Relaxed surfaces of MoPbO4 (I41/a)

Miller indices refer to the conventional cell with roughly a = 5.5 Å, c = 12.2 Å. A slab's termination, or an adsorbate's site, needn't be the most stable one. Unless it was free, the lattice is the bulk crystal's, which may come from another functional.

A (001) slab (4 Mo, 16 O and 4 Pb atoms), relaxed in r2SCAN:
24
Lattice="5.4547 0 0 0 5.4547 0 0 0 25.5917" pbc="T T F"
O 4.304 3.288 7.405
O 1.15 4.894 7.405
Pb 2.727 1.364 8.38
Mo 0 4.091 8.419
O 0.888 2.789 9.349
O 4.567 5.393 9.349
O 3.54 2.767 10.236
O 1.914 5.415 10.236
Pb 0 1.364 11.235
Mo 2.727 4.091 11.161
O 1.498 3.376 12.185
O 3.957 4.806 12.185
O 1.498 0.649 13.407
O 3.957 2.079 13.407
Mo 2.727 1.364 14.43
Pb 0 4.091 14.356
O 3.54 0.04 15.355
O 1.914 2.688 15.355
O 0.888 0.062 16.243
O 4.567 2.666 16.243
Mo 0 1.364 17.173
Pb 2.727 4.091 17.212
O 4.304 0.561 18.187
O 1.15 2.166 18.187

A (101) slab (6 Mo, 24 O and 6 Pb atoms), relaxed in r2SCAN:
36
Lattice="5.4547 0 0 -2.7274 6.6211 0 0 0 28.2488" pbc="T T F"
O -0.452 2.264 7.354
Pb 1.267 0.243 7.502
O 3.334 4.527 7.869
O 0.518 5.523 8.292
Mo 3.929 2.998 8.506
O 2.535 1.855 8.745
O 0.025 0.296 9.452
Mo 1.375 5.777 9.791
O -0.676 3.221 10.065
O 2.043 4.3 10.517
O 0.172 6.417 10.912
Pb 1.291 1.924 10.999
Pb -1.372 4.611 12.282
O 5.326 0.14 12.387
O 3.356 2.19 12.78
O 0.6 3.188 13.207
Mo 4.067 0.732 13.489
O 0.036 6.17 13.8
O 2.692 4.706 14.448
Mo 1.388 3.523 14.76
O 4.854 1.066 15.042
O 2.099 2.065 15.469
O 0.129 4.115 15.862
Pb -1.355 6.265 15.967
Pb 4.164 2.33 17.25
O 2.555 4.459 17.337
O 0.685 6.575 17.732
O 0.676 1.034 18.184
Mo 1.353 5.098 18.458
O -0.025 3.958 18.796
O 2.92 2.4 19.504
Mo 1.525 1.257 19.743
O 2.21 5.352 19.957
O -0.607 6.348 20.38
Pb -1.267 4.011 20.747
O 0.452 1.99 20.895

A (123) slab (10 Mo, 40 O and 10 Pb atoms), relaxed in r2SCAN:
60
Lattice="7.1608 0 0 -2.0776 12.0189 0 0 0 26.5912" pbc="T T F"
O 4.179 2.838 7.549
O 0.169 2.622 8.474
Pb 0.731 4.962 8.544
O 2.345 0.943 9.095
Mo 4.32 3.408 9.133
O 5.503 4.733 9.103
O 1.982 7.193 9.248
Mo 0.751 1.413 9.612
O 2.681 4.047 9.628
O 4.78 11.97 9.649
Pb 2.327 11.784 9.989
O 4.841 2.038 10.234
O 5.226 7.175 10.317
Pb -1.431 9.645 10.449
O 3.37 9.307 10.629
O 0.312 5.358 10.833
Mo 2.256 7.9 10.805
O 0.778 2.195 11.225
Mo 5.83 5.915 11.368
O 0.694 8.566 11.362
O 0.12 11.677 11.604
O 4.756 4.518 11.724
O 2.792 6.654 11.959
Pb 2.216 4.209 12.073
O 3.076 11.737 12.274
Pb 5.797 2.322 12.649
O 5.344 10.005 12.754
O -1.161 6.732 12.923
O 3.288 1.844 13.054
Mo 2.266 0.421 13.184
Mo 3.745 10.521 13.407
O 2.723 9.098 13.538
O 0.012 4.21 13.668
O 0.667 0.937 13.838
Pb 0.214 8.62 13.943
O 0.858 11.223 14.317
Pb 3.795 6.732 14.519
O 3.219 4.288 14.632
O 1.255 6.424 14.867
O 3.814 11.283 14.987
O 5.317 2.376 15.229
Mo 0.181 5.027 15.223
O 5.233 8.746 15.367
Mo 3.756 3.042 15.786
O 5.699 5.584 15.758
O 2.641 1.635 15.962
Pb 0.282 1.296 16.142
O 0.785 3.766 16.274
O 1.171 8.903 16.357
Pb 1.606 11.176 16.602
O -0.846 10.99 16.942
O 3.33 6.894 16.963
Mo 5.26 9.529 16.979
O 4.03 3.749 17.344
O 0.508 6.209 17.488
Mo 1.692 7.533 17.458
O 3.666 9.999 17.496
Pb 5.28 5.98 18.047
O -1.318 8.32 18.117
O 1.833 8.104 19.042

A (112) slab (8 Mo, 32 O and 8 Pb atoms), relaxed in r2SCAN:
48
Lattice="7.1608 0 0 0 7.7142 0 0 0 27.8033" pbc="T T F"
O 1.633 0.901 7.529
O 4.749 0.458 8.371
O 6.987 6.44 8.517
O 4.345 5.291 8.831
Pb 5.305 2.771 9.097
Pb 1.882 5.031 9.101
Mo 5.386 6.728 9.142
Mo 1.81 1.039 9.202
O 2.93 2.433 9.478
O 0.206 1.51 9.866
O 2.344 7.154 9.918
O 6.819 4.492 10.526
O 5.421 7.094 10.905
O 2.614 4.432 11.345
O 4.869 2.532 11.467
O 2.234 1.458 11.991
Mo 3.237 2.921 12.107
Pb 6.86 0.953 12.313
Mo 6.868 4.856 12.257
Pb 3.29 6.752 12.319
O 0.731 6.292 12.51
O 5.262 5.173 12.949
O 0.352 3.413 13.063
O 3.342 3.256 13.822
O 4.747 0.601 13.981
O 0.576 0.444 14.74
O 2.827 6.398 14.854
O 0.197 5.279 15.294
Pb 1.229 2.904 15.49
Pb 4.799 4.819 15.485
Mo 1.221 6.716 15.546
Mo 4.852 0.936 15.697
O 5.855 2.399 15.813
O 3.22 1.325 16.337
O 5.474 7.14 16.458
O 2.668 4.477 16.898
O 1.27 7.08 17.278
O 0.722 2.347 17.937
O 5.745 4.417 17.885
O 5.159 1.424 18.325
Mo 6.279 2.818 18.601
Pb 2.784 1.086 18.706
Mo 2.703 4.843 18.661
Pb 6.207 6.54 18.702
O 3.744 6.28 18.972
O 1.102 5.131 19.287
O 3.34 3.399 19.433
O 6.456 2.957 20.274
